Relaxed surfaces of LiBa2RbTh4CO3F12 (C2/m)

Miller indices refer to the conventional cell with roughly a = 8.0 Å, b = 8.0 Å, c = 22.5 Å, beta = 90.1°. A slab's termination, or an adsorbate's site, needn't be the most stable one. Unless it was free, the lattice is the bulk crystal's, which may come from another functional.

A (001) slab (4 Ba, 2 C, 24 F, 2 Li, 6 O, 2 Rb and 8 Th atoms), relaxed in r2SCAN+rVV10 with the first 26 atoms held:
48
Lattice="5.768 0 0 0.0607 5.7677 0 0 0 36.6687" pbc="T T F"
F 0.09 0.089 13.639
F 2.875 2.845 13.603
F 5.775 2.955 13.578
F 3.016 5.744 13.578
Ba 4.351 1.478 15.236
Ba 1.524 4.336 15.236
F 5.786 5.725 16.832
F 2.86 0.07 16.893
F 0.1 2.859 16.893
F 3 2.969 16.868
Th 1.44 1.425 18.591
Th 4.437 4.39 18.625
O 2.872 2.842 19.686
O 5.786 2.923 19.686
O 2.984 5.755 19.686
C 0.042 0.042 19.778
Th 4.442 1.459 21.193
Th 1.505 4.426 21.193
F 3.788 3.748 21.865
F 2.561 0.488 22.177
F 0.515 2.556 22.177
F 5.666 5.607 22.521
F 4.262 1.719 23.762
F 1.764 4.243 23.762
Rb 1.437 1.422 24.367
Ba 4.351 4.305 24.426
F 0.196 0.194 7.968
F 2.608 2.581 8.243
F 5.557 3.132 8.165
F 3.19 5.524 8.165
Th 4.415 1.403 9.261
Th 1.449 4.4 9.261
C 0.015 0.015 10.715
O 2.897 0.055 10.756
O 0.085 2.896 10.756
O 2.973 2.942 10.801
Th 1.445 1.43 11.864
Th 4.433 4.386 11.864
F 2.899 2.869 26.349
F 5.794 2.895 26.296
F 2.956 5.764 26.296
F 5.824 5.763 26.256
Li 4.324 1.452 26.456
Li 1.498 4.309 26.456
Ba 1.419 1.404 27.943
Rb 4.369 4.323 28.282
F 4.42 1.428 28.412
F 1.474 4.404 28.412

A (110) slab (8 Ba, 4 C, 48 F, 4 Li, 12 O, 4 Rb and 16 Th atoms), relaxed in r2SCAN+rVV10 with the first 34 atoms held:
96
Lattice="5.768 0 0 -0.0467 22.009 0 0 0 27.4354" pbc="T T F"
Th 4.323 5.044 12.186
Th 1.392 7.612 12.227
Th 1.393 14.357 12.243
Ba 1.478 1.811 12.3
Ba 4.305 11.001 12.289
Th 4.395 16.959 12.282
Rb 1.39 20.133 12.252
Li 4.267 22.006 12.304
F 4.065 2.475 12.363
F 4.215 19.527 12.548
F 2.041 4.371 12.863
F 0.468 17.94 13.381
O 0.043 6.548 13.692
F 2.829 9.366 13.653
F 0.053 12.656 13.673
O -0.029 15.448 13.743
O 2.825 15.449 13.662
F -0.016 22.003 13.718
F 2.868 22.003 13.718
O 2.957 6.548 13.773
F 5.729 9.341 13.763
F 2.953 12.631 13.783
F 5.314 4.057 14.054
F 3.741 17.626 14.573
F 1.567 2.47 14.887
Ba 1.477 10.995 15.146
F 1.717 19.522 15.072
Ba 4.304 20.185 15.135
Li 1.469 22 15.132
Rb 4.392 1.864 15.183
Th 1.387 5.038 15.153
Th 4.389 7.64 15.193
Th 4.39 14.384 15.208
Th 1.459 16.952 15.25
F 5.443 5.693 8.028
O 2.629 6.356 8.242
F 3.223 15.905 8.181
F 2.81 21.918 8.224
O 0.265 15.136 8.272
F 1.873 18.779 8.443
F 5.56 9.205 8.455
F 3.757 12.233 8.499
Rb 4.437 2.009 8.97
F 1.453 2.5 9.054
Th 4.256 7.401 9.218
Ba 1.519 10.99 9.184
Li 1.656 0.616 9.345
Th 4.417 14.329 9.441
Th 1.351 16.698 9.389
Th 1.399 5.07 9.474
Ba 3.906 20.096 9.456
F 3.317 3.964 10.308
F 3.201 9.281 10.398
F 5.591 18.352 10.434
F 0.131 0.029 10.453
F 0.015 12.62 10.653
C 5.713 6.481 10.782
O 2.823 15.474 10.808
F 2.996 0.068 10.922
O 2.83 6.434 10.923
F 2.764 18.127 10.884
F 0.15 3.66 11.003
F 2.752 12.674 10.965
C 5.702 15.588 10.96
F 0.708 9.788 11.304
F 5.075 12.208 16.128
F 5.651 18.333 16.425
F 3.004 3.88 16.537
C 0.065 6.392 16.479
F 3.032 9.329 16.465
O 2.961 15.57 16.513
F 0.248 21.878 16.512
O 2.946 6.53 16.632
C 0.078 15.514 16.657
F -0.007 9.37 16.774
F 0.16 3.619 17.014
F 2.594 12.725 17.031
F 3.188 21.965 17.008
F 2.528 18.063 17.099
Ba 1.747 1.888 18.003
Th 4.399 5.288 18.05
Th 1.344 7.659 17.998
Th 4.413 16.939 17.963
Li 4.792 21.49 18.041
Ba 4.263 11.004 18.247
Th 1.545 14.601 18.219
F 4.48 19.545 18.409
Rb 1.553 20.007 18.529
F 2.01 9.766 18.923
F 3.769 3.226 19.011
F 0.233 12.795 18.968
F 0.239 0.297 19.163
O 5.495 6.847 19.163
O 3.162 15.67 19.192
F 2.548 6.107 19.265
F 0.356 16.3 19.414

A (110) slab (8 Ba, 4 C, 48 F, 4 Li, 12 O, 4 Rb and 16 Th atoms), relaxed in r2SCAN+rVV10 with the first 45 atoms held:
96
Lattice="5.768 0 0 -0.0467 22.009 0 0 0 28.824" pbc="T T F"
F 5.559 18.291 12.079
F 0 0 12.248
F 2.884 0 12.248
C 5.726 6.463 12.22
O 2.876 15.455 12.221
O 2.845 6.554 12.274
F 0.043 9.408 12.31
F 2.813 12.662 12.298
C -0.005 15.546 12.276
F 0.163 3.718 12.417
F 2.514 17.944 12.727
Th 4.323 5.044 13.6
Th 1.392 7.612 13.641
Ba 1.478 1.811 13.714
Ba 4.305 11.001 13.703
Th 1.393 14.357 13.657
Th 4.395 16.959 13.696
Rb 1.39 20.133 13.666
Li 4.267 22.006 13.718
F 4.065 2.475 13.777
F 4.215 19.527 13.962
F 2.041 4.371 14.277
F 0.468 17.94 14.795
O 0.043 6.548 15.106
F 2.829 9.366 15.067
F 0.053 12.656 15.087
O 2.825 15.449 15.076
F -0.016 22.003 15.132
F 2.868 22.003 15.132
O 2.957 6.548 15.187
F 5.729 9.341 15.177
F 2.953 12.631 15.197
O -0.029 15.448 15.157
F 5.314 4.057 15.468
F 3.741 17.626 15.987
F 1.567 2.47 16.301
F 1.717 19.522 16.486
Ba 4.304 20.185 16.549
Li 1.469 22 16.546
Rb 4.392 1.864 16.597
Th 1.387 5.038 16.567
Th 4.389 7.64 16.607
Ba 1.477 10.995 16.56
Th 4.39 14.384 16.622
Th 1.459 16.952 16.664
Li 4.266 21.516 8.026
F 5.53 20.862 8.968
F 2.907 21.558 9.045
F 5.658 6.439 9.348
Li 1.445 20.636 9.35
O 0.265 15.294 9.617
F 3.281 16.115 9.639
F 0.922 3.344 9.679
O 2.78 6.692 9.658
F 5.188 9.653 9.716
F 3.431 12.538 9.675
F 1.841 19.108 10.213
Ba 1.475 10.969 10.503
Rb 4.534 1.998 10.706
Th 1.432 5.314 10.725
Th 4.32 7.689 10.779
Th 4.428 14.366 10.776
Th 1.367 16.706 10.863
Ba 4.131 20.199 11.152
F 3.108 3.934 11.755
F -0.007 12.572 11.952
F 2.852 9.39 12.059
F 5.155 12.235 17.587
F 3.029 3.872 17.931
C 0.064 6.386 17.903
F 3.021 9.304 17.886
O 2.941 15.529 17.913
F 5.611 18.341 17.926
F 0.266 0.095 18.008
C 0.085 15.491 18.045
F 2.87 21.954 17.979
O 2.951 6.512 18.055
F 0.005 9.353 18.209
F 0.189 3.622 18.416
F 2.633 12.632 18.358
F 2.619 18.084 18.515
Ba 1.851 1.9 19.126
Th 1.357 7.638 19.422
Th 4.419 5.28 19.464
Th 4.391 16.798 19.483
Th 1.52 14.455 19.577
Rb 1.234 20.01 19.599
Ba 4.257 10.981 19.669
F 3.849 3.096 20.331
F 2.076 9.667 20.4
F 0.326 12.588 20.388
F 4.672 18.841 20.476
O 5.511 6.802 20.595
O 3.127 15.415 20.61
F 2.545 6.035 20.672
F 0.285 15.938 20.895

A (001) slab (4 Ba, 2 C, 24 F, 2 Li, 6 O, 2 Rb and 8 Th atoms), relaxed in r2SCAN+rVV10 with the first 34 atoms held:
48
Lattice="5.768 0 0 0.0607 5.7677 0 0 0 37.909" pbc="T T F"
O 2.872 2.842 12.401
O 5.786 2.923 12.4
O 2.984 5.755 12.4
C 0.042 0.042 12.492
Th 4.442 1.459 13.907
Th 1.505 4.426 13.907
F 3.788 3.748 14.579
F 2.561 0.488 14.891
F 0.515 2.556 14.891
F 5.666 5.607 15.236
F 4.262 1.719 16.476
F 1.764 4.243 16.476
Rb 1.437 1.422 17.081
Ba 4.351 4.305 17.14
F 0 0 18.954
F 2.884 0 18.954
Li 4.314 1.47 18.954
F 0.03 2.884 18.954
F 2.914 2.884 18.954
Li 1.515 4.298 18.954
Ba 1.478 1.462 20.769
Rb 4.392 4.346 20.828
F 4.065 1.524 21.433
F 1.567 4.048 21.433
F 0.163 0.161 22.673
F 5.314 3.212 23.018
F 3.268 5.279 23.018
F 2.041 2.02 23.33
Th 4.323 1.341 24.002
Th 1.387 4.309 24.002
C 5.787 5.726 25.417
O 2.845 0.013 25.509
O 0.043 2.845 25.509
O 2.957 2.926 25.508
Ba 1.519 4.331 8.267
F 2.952 2.957 9.616
F 5.807 5.733 9.553
F 2.823 0.004 9.661
F 0.117 2.925 9.663
Th 1.447 1.436 11.278
Th 4.422 4.379 11.307
Th 1.406 1.389 26.602
Th 4.382 4.332 26.63
F 5.712 2.842 28.246
F 3.006 5.763 28.248
F 2.876 2.81 28.293
F 0.022 0.035 28.356
Ba 4.31 1.437 29.642

A (001) slab (8 Ba, 4 C, 48 F, 4 Li, 12 O, 4 Rb and 16 Th atoms), relaxed in r2SCAN+rVV10 with the first 50 atoms held:
96
Lattice="5.768 0 0 0.0607 5.7677 0 0 0 58.6777" pbc="T T F"
Th 1.44 1.425 18.591
Th 4.437 4.39 18.625
O 2.872 2.842 19.686
O 5.786 2.923 19.686
O 2.984 5.755 19.686
C 0.042 0.042 19.778
Th 4.442 1.459 21.193
Th 1.505 4.426 21.193
F 3.788 3.748 21.865
F 2.561 0.488 22.177
F 0.515 2.556 22.177
F 5.666 5.607 22.521
F 4.262 1.719 23.762
F 1.764 4.243 23.762
Rb 1.437 1.422 24.367
Ba 4.351 4.305 24.426
F 0 0 26.24
F 2.884 0 26.24
Li 4.314 1.47 26.24
F 0.03 2.884 26.24
F 2.914 2.884 26.24
Li 1.515 4.298 26.24
Ba 1.478 1.462 28.055
Rb 4.392 4.346 28.113
F 4.065 1.524 28.719
F 1.567 4.048 28.719
F 0.163 0.161 29.959
F 5.314 3.212 30.304
F 3.268 5.279 30.304
F 2.041 2.02 30.616
Th 4.323 1.341 31.287
Th 1.387 4.309 31.287
C 5.787 5.726 32.703
O 2.845 0.013 32.795
O 0.043 2.845 32.795
O 2.957 2.926 32.794
Th 1.392 1.377 33.856
Th 4.389 4.343 33.889
F 0.043 0.043 35.648
F 2.829 2.799 35.612
F 5.729 2.909 35.587
F 2.969 5.698 35.587
Ba 4.305 1.432 37.245
Ba 1.477 4.289 37.245
F 5.739 5.679 38.841
F 2.813 0.024 38.902
F 0.053 2.812 38.902
F 2.953 2.922 38.877
Th 1.393 1.379 40.6
Th 4.39 4.344 40.634
F 0.196 0.194 7.971
F 2.607 2.579 8.247
F 5.555 3.131 8.165
F 3.189 5.522 8.165
Th 4.414 1.401 9.263
Th 1.448 4.399 9.263
C 0.014 0.014 10.72
O 2.895 0.053 10.754
O 0.083 2.894 10.754
O 2.97 2.939 10.806
Th 1.444 1.429 11.866
Th 4.431 4.384 11.865
F 2.886 2.856 13.618
F 5.783 2.946 13.563
F 3.007 5.752 13.563
F 0.075 0.074 13.654
Ba 4.352 1.477 15.237
Ba 1.523 4.336 15.237
F 5.784 5.724 16.835
F 2.858 0.072 16.891
F 0.102 2.857 16.891
F 3.003 2.971 16.87
O 2.825 2.795 41.696
O 5.74 2.876 41.692
O 2.936 5.709 41.692
C 5.824 5.763 41.789
Th 4.394 1.414 43.199
Th 1.461 4.379 43.199
F 3.764 3.724 43.852
F 2.504 0.45 44.181
F 0.477 2.5 44.181
F 5.617 5.558 44.551
F 4.196 1.707 45.725
F 1.751 4.178 45.725
Rb 1.389 1.375 46.368
Ba 4.287 4.242 46.444
F 5.737 2.836 48.319
F 2.896 5.707 48.319
F 5.768 5.707 48.279
F 2.841 2.812 48.371
Li 4.268 1.39 48.492
Li 1.435 4.253 48.492
Ba 1.364 1.349 49.965
Rb 4.311 4.266 50.3
F 4.356 1.37 50.438
F 1.416 4.341 50.438
